Relaxed structures from a DFT study of Sb substituting for Si at the Σ3 (112)[1-10] symmetric tilt grain boundary in fluorite CoSi2

They can include metastable forms and reference structures, such as a clean host or a free molecule. Learned potentials proposed many of the starting structures, and made any amorphous part.

A periodic cell (Co66SbSi131), relaxed in r2SCAN with the first 27 atoms held:
198
Lattice="11.276 0 0 0 9.2068 0 0 0 24.1439" pbc="T T T"
Si 0.94 2.665 0.966
Si 4.698 2.665 0.966
Si 8.457 2.665 0.966
Co 0.94 4.941 1.145
Co 4.698 4.941 1.145
Co 8.457 4.941 1.145
Si 0.94 7.253 1.174
Si 4.698 7.253 1.174
Si 8.457 7.253 1.174
Si 0.94 2.049 22.768
Si 4.698 2.049 22.768
Si 8.457 2.049 22.768
Si 0.94 6.707 22.861
Si 4.698 6.707 22.861
Si 8.457 6.707 22.861
Co 0.94 4.336 22.952
Co 4.698 4.336 22.952
Co 8.457 4.336 22.952
Si 2.819 5.311 23.992
Si 6.578 5.311 23.992
Si 10.336 5.311 23.992
Co 2.819 7.699 24.004
Co 6.578 7.699 24.004
Co 10.336 7.699 24.004
Si 2.819 0.884 24.141
Si 6.578 0.884 24.141
Si 10.336 0.884 24.141
Co 2.818 1.854 2.001
Co 6.577 1.854 2.001
Co 10.337 1.854 2
Si 2.818 8.727 2.088
Si 6.577 8.726 2.087
Si 10.335 8.727 2.088
Si 2.819 4.177 2.203
Si 6.578 4.178 2.203
Si 10.336 4.177 2.203
Si 0.938 1.139 3.194
Si 4.696 1.139 3.191
Si 8.457 1.139 3.191
Co 0.938 8.061 3.241
Co 4.697 8.06 3.238
Co 8.454 8.06 3.238
Si 0.938 5.725 3.262
Si 4.698 5.724 3.261
Si 8.455 5.725 3.261
Si 2.816 2.635 4.249
Si 6.576 2.635 4.249
Si 10.337 2.636 4.249
Co 2.818 4.95 4.335
Co 6.576 4.95 4.335
Co 10.335 4.95 4.336
Si 2.819 7.26 4.332
Si 6.576 7.262 4.335
Si 10.332 7.261 4.332
Co 0.939 1.898 5.358
Co 4.694 1.899 5.351
Co 8.459 1.899 5.351
Si 0.939 4.195 5.406
Si 4.698 4.197 5.408
Si 8.456 4.198 5.408
Si 0.938 8.805 5.405
Si 4.703 8.805 5.399
Si 8.45 8.805 5.399
Si 6.576 1.133 6.438
Si 2.817 1.139 6.455
Si 10.335 1.14 6.455
Si 2.819 5.736 6.492
Si 6.575 5.738 6.49
Si 10.331 5.736 6.492
Co 2.828 8.042 6.49
Co 6.576 8.036 6.499
Co 10.323 8.043 6.49
Si 0.935 2.664 7.541
Si 4.69 2.676 7.524
Si 8.456 2.676 7.524
Si 0.937 7.266 7.526
Co 0.937 4.967 7.577
Co 4.701 4.982 7.58
Co 8.45 4.982 7.581
Si 4.699 7.279 7.587
Si 8.452 7.279 7.588
Co 2.82 1.914 8.644
Co 6.574 1.909 8.605
Co 10.327 1.915 8.644
Si 6.575 4.194 8.65
Si 2.828 8.816 8.623
Si 6.573 8.809 8.63
Si 10.317 8.817 8.624
Si 2.823 4.21 8.652
Si 10.327 4.21 8.653
Si 4.7 1.137 9.646
Si 8.447 1.137 9.647
Si 0.936 1.182 9.7
Si 0.935 5.691 9.705
Si 4.729 5.678 9.726
Si 8.417 5.678 9.726
Co 0.934 8.02 9.678
Co 4.711 8.068 9.816
Co 8.433 8.068 9.817
Si 2.842 7.187 10.638
Si 10.303 7.187 10.639
Si 6.572 7.184 10.697
Si 6.573 2.522 10.783
Si 2.845 2.573 10.819
Si 10.301 2.573 10.82
Co 2.871 4.947 10.858
Co 6.572 4.888 10.871
Co 10.274 4.947 10.858
Si 0.935 4.174 11.711
Co 4.726 1.494 11.945
Co 8.42 1.496 11.946
Si 4.704 3.902 11.924
Si 8.442 3.904 11.924
Co 0.935 1.943 12.042
Sb 0.938 8.603 12.02
Si 4.679 8.338 12.056
Si 8.466 8.338 12.056
Si 2.825 6.431 13.035
Si 10.32 6.433 13.035
Si 6.571 6.541 13.024
Co 2.711 4.128 13.16
Co 10.436 4.131 13.161
Co 6.573 4.275 13.221
Si 2.889 1.873 13.281
Si 10.257 1.875 13.282
Si 6.572 1.952 13.261
Co 0.934 7.327 14.119
Co 4.675 7.318 14.051
Co 8.469 7.318 14.051
Si 4.715 0.439 14.186
Si 8.431 0.439 14.187
Si 0.936 5.029 14.301
Si 4.648 4.987 14.256
Si 8.498 4.988 14.256
Si 0.935 0.471 14.428
Si 6.573 8.041 15.247
Co 6.573 1.136 15.328
Si 2.814 3.462 15.343
Si 6.574 3.481 15.337
Si 10.333 3.462 15.343
Si 2.832 8.04 15.281
Si 10.314 8.04 15.28
Co 2.841 1.126 15.363
Co 10.305 1.126 15.363
Si 0.936 6.561 16.345
Si 4.699 6.557 16.319
Si 8.45 6.557 16.319
Si 4.708 1.943 16.444
Si 8.439 1.943 16.444
Co 0.936 4.248 16.42
Co 4.686 4.251 16.402
Co 8.461 4.251 16.401
Si 0.935 1.954 16.471
Co 2.823 7.304 17.435
Co 6.575 7.313 17.414
Co 10.326 7.304 17.435
Si 2.825 0.402 17.526
Si 6.576 0.409 17.5
Si 10.327 0.402 17.526
Si 2.816 5.004 17.5
Si 6.574 5.005 17.484
Si 10.331 5.004 17.5
Si 0.936 8.078 18.521
Si 4.702 8.081 18.52
Si 8.447 8.081 18.519
Co 0.937 1.174 18.611
Co 4.702 1.18 18.608
Co 8.448 1.18 18.608
Si 0.938 3.481 18.595
Si 4.697 3.484 18.575
Si 8.455 3.485 18.575
Si 2.821 6.538 19.61
Si 6.577 6.543 19.597
Si 10.334 6.539 19.61
Si 2.82 1.945 19.691
Si 6.575 1.949 19.692
Si 10.33 1.945 19.691
Co 2.819 4.235 19.679
Co 6.576 4.239 19.671
Co 10.333 4.235 19.679
Si 0.941 0.416 20.743
Si 4.7 0.418 20.739
Si 8.456 0.418 20.739
Si 0.938 5.024 20.74
Si 4.699 5.025 20.737
Si 8.453 5.025 20.738
Co 0.94 7.316 20.688
Co 4.702 7.317 20.688
Co 8.455 7.317 20.688
Si 2.822 8.093 21.717
Si 6.579 8.094 21.718
Si 10.336 8.093 21.716
Si 2.82 3.566 21.839
Si 6.578 3.567 21.835
Si 10.336 3.566 21.839
Co 2.82 1.166 21.916
Co 6.578 1.168 21.917
Co 10.336 1.166 21.916

A periodic cell (Co66SbSi131), relaxed in r2SCAN with the first 27 atoms held:
198
Lattice="11.276 0 0 0 9.2068 0 0 0 24.1439" pbc="T T T"
Si 0.94 2.665 0.966
Si 4.698 2.665 0.966
Si 8.457 2.665 0.966
Co 0.94 4.941 1.145
Co 4.698 4.941 1.145
Co 8.457 4.941 1.145
Si 0.94 7.253 1.174
Si 4.698 7.253 1.174
Si 8.457 7.253 1.174
Si 0.94 2.049 22.768
Si 4.698 2.049 22.768
Si 8.457 2.049 22.768
Si 0.94 6.707 22.861
Si 4.698 6.707 22.861
Si 8.457 6.707 22.861
Co 0.94 4.336 22.952
Co 4.698 4.336 22.952
Co 8.457 4.336 22.952
Si 2.819 5.311 23.992
Si 6.578 5.311 23.992
Si 10.336 5.311 23.992
Co 2.819 7.699 24.004
Co 6.578 7.699 24.004
Co 10.336 7.699 24.004
Si 2.819 0.884 24.141
Si 6.578 0.884 24.141
Si 10.336 0.884 24.141
Co 2.819 1.852 2
Co 6.577 1.852 2
Co 10.337 1.852 2
Si 2.818 8.725 2.089
Si 6.576 8.725 2.089
Si 10.336 8.725 2.089
Si 2.819 4.176 2.204
Si 6.578 4.176 2.203
Si 10.337 4.175 2.203
Si 0.939 1.134 3.191
Si 4.697 1.134 3.191
Si 8.456 1.134 3.188
Co 0.938 8.056 3.241
Co 4.697 8.056 3.241
Co 8.455 8.056 3.239
Si 0.939 5.72 3.263
Si 4.697 5.72 3.263
Si 8.456 5.72 3.262
Si 2.818 2.629 4.248
Si 6.576 2.628 4.249
Si 10.337 2.628 4.249
Co 2.818 4.943 4.339
Co 6.577 4.943 4.337
Co 10.335 4.943 4.337
Si 2.817 7.253 4.335
Si 6.577 7.253 4.334
Si 10.334 7.253 4.334
Co 8.457 1.888 5.349
Co 0.941 1.887 5.353
Co 4.696 1.887 5.353
Si 0.939 4.184 5.409
Si 4.698 4.184 5.409
Si 8.457 4.187 5.411
Si 0.937 8.791 5.405
Si 4.699 8.791 5.405
Si 8.456 8.793 5.402
Si 2.818 1.127 6.447
Si 6.576 1.121 6.44
Si 10.336 1.121 6.44
Si 2.817 5.723 6.498
Si 6.578 5.723 6.495
Si 10.331 5.723 6.495
Co 2.818 8.027 6.497
Co 6.582 8.025 6.496
Co 10.33 8.025 6.496
Si 0.94 2.652 7.534
Si 4.691 2.652 7.534
Si 8.453 2.659 7.524
Co 0.932 4.959 7.582
Co 4.702 4.959 7.582
Co 8.455 4.966 7.588
Si 0.932 7.255 7.566
Si 4.702 7.255 7.566
Si 8.455 7.261 7.588
Co 2.816 1.889 8.643
Co 6.572 1.889 8.616
Co 10.335 1.889 8.615
Si 2.817 4.176 8.636
Si 2.815 8.817 8.614
Si 6.577 8.791 8.63
Si 10.328 8.791 8.63
Si 6.58 4.18 8.655
Si 10.33 4.18 8.655
Si 8.454 1.119 9.637
Si 0.931 1.106 9.684
Si 4.701 1.106 9.684
Si 0.911 5.635 9.736
Si 4.718 5.636 9.736
Si 8.453 5.652 9.738
Co 0.92 8.023 9.781
Co 4.707 8.023 9.781
Co 8.452 8.048 9.813
Si 2.814 7.17 10.479
Si 6.584 7.171 10.672
Si 10.32 7.171 10.671
Si 2.815 2.503 10.826
Si 6.583 2.518 10.784
Si 10.324 2.518 10.783
Co 2.814 4.87 10.833
Co 6.592 4.892 10.873
Co 10.312 4.892 10.873
Co 8.454 1.509 11.928
Si 0.914 3.949 11.869
Si 8.453 3.895 11.926
Si 4.716 3.95 11.867
Co 0.906 1.58 11.975
Co 4.724 1.581 11.975
Si 0.779 8.457 12.012
Si 4.85 8.457 12.013
Si 8.452 8.333 12.055
Sb 2.814 6.56 12.928
Si 6.595 6.555 13.022
Si 10.308 6.556 13.021
Co 2.816 4.133 13.193
Co 6.572 4.28 13.215
Co 10.335 4.281 13.215
Si 2.814 1.879 13.261
Si 6.608 1.972 13.262
Si 10.297 1.972 13.263
Co 0.867 7.405 14.076
Co 4.761 7.405 14.077
Co 8.452 7.364 14.068
Si 0.917 0.506 14.189
Si 4.713 0.506 14.19
Si 8.453 0.487 14.167
Si 0.9 4.993 14.308
Si 4.731 4.994 14.308
Si 8.453 5.04 14.285
Co 2.815 1.149 15.347
Co 6.586 1.175 15.333
Co 10.319 1.176 15.333
Si 6.582 3.503 15.348
Si 10.324 3.503 15.349
Si 2.815 8.108 15.326
Si 6.593 8.095 15.281
Si 10.312 8.095 15.28
Si 2.816 3.475 15.351
Si 0.928 6.588 16.323
Si 4.703 6.588 16.323
Si 8.454 6.591 16.326
Si 0.932 1.959 16.436
Si 4.698 1.959 16.436
Si 8.453 1.971 16.441
Co 0.941 4.27 16.43
Co 4.69 4.27 16.429
Co 8.453 4.283 16.425
Co 2.816 7.314 17.436
Co 6.576 7.331 17.432
Co 10.332 7.33 17.432
Si 2.817 0.421 17.512
Si 6.578 0.429 17.498
Si 10.332 0.428 17.498
Si 2.816 5.018 17.51
Si 6.572 5.029 17.503
Si 10.335 5.029 17.503
Si 0.936 8.093 18.522
Si 4.696 8.093 18.523
Si 8.454 8.099 18.524
Co 0.936 1.188 18.601
Co 4.697 1.188 18.601
Co 8.454 1.195 18.602
Si 0.939 3.49 18.589
Si 4.697 3.49 18.589
Si 8.456 3.497 18.585
Si 2.819 6.547 19.611
Si 6.578 6.553 19.607
Si 10.336 6.553 19.607
Si 2.816 1.954 19.689
Si 6.575 1.957 19.688
Si 10.334 1.957 19.688
Co 2.817 4.242 19.685
Co 6.576 4.247 19.68
Co 10.335 4.247 19.679
Si 0.94 0.425 20.735
Si 4.7 0.425 20.735
Si 8.458 0.427 20.734
Si 0.938 5.032 20.742
Si 4.697 5.033 20.742
Si 8.456 5.034 20.742
Co 0.94 7.325 20.69
Co 4.7 7.325 20.69
Co 8.458 7.326 20.69
Si 2.821 8.098 21.719
Si 6.579 8.1 21.72
Si 10.338 8.1 21.72
Si 2.82 3.568 21.842
Si 6.578 3.57 21.839
Si 10.337 3.57 21.839
Co 2.819 1.17 21.913
Co 6.578 1.173 21.913
Co 10.337 1.172 21.913

A periodic cell (Co66SbSi131), relaxed in r2SCAN with the first 27 atoms held:
198
Lattice="11.276 0 0 0 9.2068 0 0 0 24.1439" pbc="T T T"
Si 0.94 2.665 0.966
Si 4.698 2.665 0.966
Si 8.457 2.665 0.966
Co 0.94 4.941 1.145
Co 4.698 4.941 1.145
Co 8.457 4.941 1.145
Si 0.94 7.253 1.174
Si 4.698 7.253 1.174
Si 8.457 7.253 1.174
Si 0.94 2.049 22.768
Si 4.698 2.049 22.768
Si 8.457 2.049 22.768
Si 0.94 6.707 22.861
Si 4.698 6.707 22.861
Si 8.457 6.707 22.861
Co 0.94 4.336 22.952
Co 4.698 4.336 22.952
Co 8.457 4.336 22.952
Si 2.819 5.311 23.992
Si 6.578 5.311 23.992
Si 10.336 5.311 23.992
Co 2.819 7.699 24.004
Co 6.578 7.699 24.004
Co 10.336 7.699 24.004
Si 2.819 0.884 24.141
Si 6.578 0.884 24.141
Si 10.336 0.884 24.141
Co 2.819 1.852 1.997
Co 6.577 1.852 1.997
Co 10.336 1.852 1.997
Si 2.818 8.724 2.089
Si 6.577 8.724 2.089
Si 10.335 8.724 2.089
Si 2.819 4.176 2.203
Si 6.578 4.176 2.202
Si 10.337 4.176 2.202
Si 0.939 1.131 3.183
Si 4.697 1.131 3.184
Si 8.456 1.132 3.183
Co 0.938 8.054 3.24
Co 4.697 8.054 3.24
Co 8.455 8.054 3.239
Si 0.939 5.718 3.263
Si 4.698 5.718 3.263
Si 8.456 5.718 3.263
Si 2.818 2.626 4.244
Si 6.577 2.627 4.244
Si 10.336 2.626 4.244
Co 2.818 4.94 4.339
Co 6.577 4.941 4.338
Co 10.336 4.941 4.338
Si 2.817 7.25 4.333
Si 6.576 7.251 4.335
Si 10.334 7.251 4.334
Co 0.94 1.883 5.341
Co 4.698 1.883 5.341
Co 8.457 1.884 5.341
Si 0.939 4.183 5.409
Si 4.698 4.183 5.409
Si 8.457 4.185 5.41
Si 0.938 8.786 5.405
Si 4.698 8.786 5.405
Si 8.456 8.787 5.404
Si 2.818 1.115 6.428
Si 6.576 1.115 6.428
Si 10.336 1.115 6.427
Si 2.817 5.718 6.498
Si 6.576 5.719 6.497
Si 10.334 5.719 6.497
Co 2.818 8.018 6.496
Co 6.578 8.02 6.498
Co 10.333 8.02 6.498
Si 0.938 2.654 7.516
Si 4.692 2.654 7.516
Si 8.453 2.66 7.513
Co 0.937 4.959 7.587
Co 4.697 4.959 7.587
Co 8.455 4.965 7.589
Si 0.936 7.252 7.578
Si 4.698 7.252 7.577
Si 8.455 7.257 7.588
Co 2.816 1.881 8.6
Co 6.573 1.888 8.595
Co 10.334 1.888 8.595
Si 2.815 8.787 8.625
Si 6.574 8.788 8.629
Si 10.331 8.788 8.629
Si 2.817 4.177 8.652
Si 6.576 4.179 8.653
Si 10.334 4.179 8.653
Si 0.935 1.109 9.635
Si 4.697 1.108 9.637
Si 8.454 1.118 9.615
Si 0.93 5.635 9.745
Si 4.699 5.635 9.745
Si 8.453 5.643 9.743
Co 0.928 8.03 9.793
Co 4.699 8.029 9.792
Co 8.452 8.049 9.811
Si 2.814 7.175 10.63
Si 6.577 7.165 10.661
Si 10.327 7.165 10.661
Si 2.815 2.51 10.764
Si 6.574 2.51 10.765
Si 10.334 2.511 10.765
Co 2.814 4.887 10.865
Co 6.581 4.88 10.87
Co 10.324 4.88 10.87
Co 8.455 1.494 11.902
Co 0.925 1.55 11.916
Co 4.706 1.552 11.917
Si 0.942 3.919 11.908
Si 4.688 3.92 11.907
Si 8.453 3.883 11.914
Si 8.452 8.317 12.048
Si 0.929 8.355 12.014
Si 4.7 8.356 12.013
Si 2.813 6.529 12.916
Si 6.6 6.533 12.99
Si 10.302 6.534 12.99
Si 2.814 2.007 13.225
Si 6.611 1.977 13.229
Si 10.296 1.978 13.229
Co 2.816 4.307 13.224
Co 6.578 4.269 13.207
Co 10.329 4.27 13.207
Co 0.866 7.355 13.997
Co 4.761 7.356 13.996
Si 8.453 0.48 14.147
Si 0.885 0.563 14.092
Si 4.745 0.564 14.092
Co 8.451 7.355 14.056
Si 0.921 5.037 14.278
Si 4.71 5.037 14.278
Si 8.453 5.033 14.277
Sb 2.814 8.076 15.25
Co 6.582 1.162 15.308
Co 10.324 1.162 15.308
Co 2.815 1.258 15.314
Si 2.815 3.539 15.34
Si 6.577 3.499 15.332
Si 10.329 3.5 15.332
Si 6.584 8.082 15.256
Si 10.32 8.082 15.256
Si 8.453 6.588 16.315
Si 0.921 1.971 16.424
Si 4.709 1.971 16.423
Si 8.453 1.965 16.421
Co 0.926 4.272 16.425
Co 4.705 4.272 16.425
Co 8.453 4.274 16.416
Si 0.864 6.532 16.381
Si 4.767 6.532 16.381
Co 6.588 7.34 17.43
Co 10.319 7.34 17.43
Si 6.582 0.436 17.483
Si 10.328 0.436 17.483
Si 2.817 0.478 17.547
Si 2.816 5.004 17.518
Si 6.591 5.025 17.508
Si 10.316 5.025 17.507
Co 2.816 7.295 17.518
Si 0.924 8.101 18.535
Si 4.707 8.101 18.535
Si 8.454 8.109 18.527
Co 0.925 1.196 18.596
Co 4.707 1.196 18.596
Co 8.454 1.203 18.592
Si 0.935 3.496 18.588
Si 4.7 3.496 18.587
Si 8.455 3.497 18.582
Si 2.819 6.535 19.646
Si 6.581 6.558 19.607
Si 10.333 6.558 19.607
Si 2.816 1.955 19.693
Si 6.579 1.962 19.687
Si 10.329 1.962 19.687
Co 2.817 4.234 19.689
Co 6.579 4.253 19.68
Co 10.332 4.253 19.68
Si 0.937 0.428 20.733
Si 4.702 0.428 20.733
Si 8.458 0.432 20.728
Si 0.936 5.033 20.743
Si 4.698 5.033 20.743
Si 8.455 5.038 20.744
Co 0.935 7.327 20.697
Co 4.705 7.328 20.697
Co 8.458 7.331 20.691
Si 2.82 8.102 21.721
Si 6.582 8.104 21.723
Si 10.334 8.104 21.723
Si 2.82 3.569 21.846
Si 6.579 3.572 21.838
Si 10.336 3.572 21.838
Co 2.819 1.171 21.912
Co 6.579 1.176 21.911
Co 10.336 1.176 21.911

A periodic cell (Co66SbSi131), relaxed in r2SCAN with the first 27 atoms held:
198
Lattice="11.276 0 0 0 9.2068 0 0 0 24.1439" pbc="T T T"
Si 0.94 2.665 0.966
Si 4.698 2.665 0.966
Si 8.457 2.665 0.966
Co 0.94 4.941 1.145
Co 4.698 4.941 1.145
Co 8.457 4.941 1.145
Si 0.94 7.253 1.174
Si 4.698 7.253 1.174
Si 8.457 7.253 1.174
Si 0.94 2.049 22.768
Si 4.698 2.049 22.768
Si 8.457 2.049 22.768
Si 0.94 6.707 22.861
Si 4.698 6.707 22.861
Si 8.457 6.707 22.861
Co 0.94 4.336 22.952
Co 4.698 4.336 22.952
Co 8.457 4.336 22.952
Si 2.819 5.311 23.992
Si 6.578 5.311 23.992
Si 10.336 5.311 23.992
Co 2.819 7.699 24.004
Co 6.578 7.699 24.004
Co 10.336 7.699 24.004
Si 2.819 0.884 24.141
Si 6.578 0.884 24.141
Si 10.336 0.884 24.141
Co 2.818 1.854 2
Co 6.577 1.853 2
Co 10.337 1.854 2
Si 2.818 8.727 2.09
Si 6.577 8.725 2.089
Si 10.335 8.727 2.09
Si 2.819 4.179 2.204
Si 6.578 4.177 2.201
Si 10.337 4.179 2.204
Si 0.938 1.139 3.192
Si 4.695 1.138 3.19
Si 8.458 1.138 3.19
Co 0.938 8.06 3.244
Co 4.696 8.059 3.241
Co 8.456 8.06 3.241
Si 0.939 5.726 3.262
Si 4.696 5.724 3.261
Si 8.456 5.724 3.261
Si 2.816 2.635 4.248
Si 6.576 2.634 4.247
Si 10.337 2.635 4.248
Co 2.817 4.951 4.338
Co 6.576 4.95 4.333
Co 10.336 4.951 4.338
Si 2.817 7.261 4.34
Si 6.576 7.262 4.335
Si 10.334 7.262 4.34
Co 4.694 1.897 5.348
Co 8.46 1.897 5.348
Co 0.939 1.894 5.356
Si 0.939 4.199 5.409
Si 4.698 4.197 5.408
Si 8.456 4.197 5.409
Si 0.938 8.801 5.411
Si 4.698 8.802 5.403
Si 8.455 8.802 5.403
Si 6.576 1.133 6.436
Si 2.82 1.139 6.46
Si 10.333 1.14 6.461
Si 2.817 5.733 6.497
Si 6.575 5.736 6.484
Si 10.333 5.733 6.496
Co 2.82 8.038 6.504
Co 6.576 8.037 6.499
Co 10.332 8.039 6.505
Si 0.935 2.688 7.507
Si 4.703 2.682 7.516
Si 8.444 2.682 7.516
Co 0.937 4.971 7.591
Co 4.706 4.986 7.58
Co 8.445 4.986 7.581
Si 0.937 7.269 7.579
Si 4.707 7.273 7.587
Si 8.443 7.274 7.587
Co 2.866 1.929 8.635
Co 6.574 1.908 8.602
Co 10.281 1.929 8.636
Si 2.87 8.767 8.628
Si 6.573 8.808 8.632
Si 10.277 8.767 8.629
Si 2.833 4.218 8.659
Si 6.575 4.197 8.657
Si 10.316 4.218 8.66
Si 4.716 1.131 9.658
Si 8.431 1.131 9.659
Si 0.935 5.666 9.726
Si 4.731 5.686 9.729
Si 8.415 5.686 9.729
Co 0.934 7.951 9.819
Co 4.715 8.064 9.825
Co 8.43 8.064 9.826
Sb 0.936 1.143 9.901
Si 2.848 7.2 10.703
Si 6.572 7.187 10.707
Si 10.297 7.2 10.704
Si 6.573 2.532 10.774
Si 2.948 2.634 10.88
Si 10.197 2.634 10.88
Co 2.894 4.947 10.867
Co 6.572 4.896 10.881
Co 10.251 4.947 10.868
Si 0.935 4.224 11.741
Co 4.747 1.503 11.956
Co 8.398 1.505 11.957
Si 4.744 3.931 11.964
Si 8.403 3.932 11.964
Si 0.936 8.205 12.074
Si 4.692 8.35 12.068
Si 8.453 8.35 12.068
Co 0.934 2.055 12.181
Si 2.825 6.461 13.037
Si 10.32 6.462 13.037
Si 6.572 6.568 13.037
Co 2.719 4.149 13.174
Co 10.429 4.15 13.175
Si 2.911 1.883 13.286
Si 10.233 1.884 13.287
Si 6.572 1.99 13.276
Co 6.574 4.318 13.27
Co 0.935 7.325 14.078
Co 4.678 7.33 14.067
Co 8.467 7.33 14.066
Si 4.723 0.447 14.192
Si 8.422 0.447 14.192
Si 0.935 0.484 14.161
Si 0.936 5.024 14.312
Si 4.636 5.004 14.279
Si 8.511 5.004 14.279
Co 2.827 1.108 15.342
Co 10.319 1.108 15.342
Co 6.573 1.151 15.337
Si 2.815 3.451 15.348
Si 10.332 3.451 15.349
Si 2.81 8.042 15.27
Si 10.337 8.043 15.27
Si 6.573 8.054 15.261
Si 6.574 3.49 15.363
Si 0.936 6.559 16.34
Si 4.696 6.563 16.326
Si 8.453 6.563 16.326
Si 0.935 1.92 16.425
Si 4.693 1.939 16.439
Si 8.454 1.939 16.439
Co 0.936 4.238 16.419
Co 4.678 4.251 16.416
Co 8.469 4.251 16.416
Co 2.818 7.302 17.432
Co 6.575 7.312 17.421
Co 10.331 7.302 17.431
Si 2.818 0.399 17.51
Si 6.576 0.409 17.502
Si 10.333 0.4 17.51
Si 2.809 5.003 17.503
Si 6.574 5.006 17.49
Si 10.339 5.003 17.503
Si 0.936 8.076 18.521
Si 4.697 8.079 18.518
Si 8.452 8.08 18.518
Co 0.937 1.171 18.599
Co 4.697 1.177 18.603
Co 8.454 1.177 18.603
Si 0.938 3.472 18.587
Si 4.696 3.48 18.583
Si 8.456 3.481 18.582
Si 2.819 6.538 19.608
Si 6.577 6.54 19.601
Si 10.336 6.538 19.608
Si 2.817 1.943 19.686
Si 6.575 1.944 19.687
Si 10.333 1.943 19.687
Co 2.816 4.234 19.68
Co 6.576 4.235 19.674
Co 10.336 4.234 19.68
Si 0.94 0.417 20.736
Si 4.699 0.418 20.737
Si 8.457 0.418 20.737
Si 0.938 5.024 20.74
Si 4.698 5.024 20.738
Si 8.454 5.024 20.738
Co 0.94 7.316 20.688
Co 4.7 7.316 20.687
Co 8.457 7.316 20.687
Si 2.821 8.092 21.717
Si 6.579 8.093 21.717
Si 10.337 8.092 21.716
Si 2.82 3.565 21.839
Si 6.578 3.566 21.837
Si 10.337 3.565 21.84
Co 2.819 1.166 21.914
Co 6.578 1.167 21.915
Co 10.337 1.166 21.914
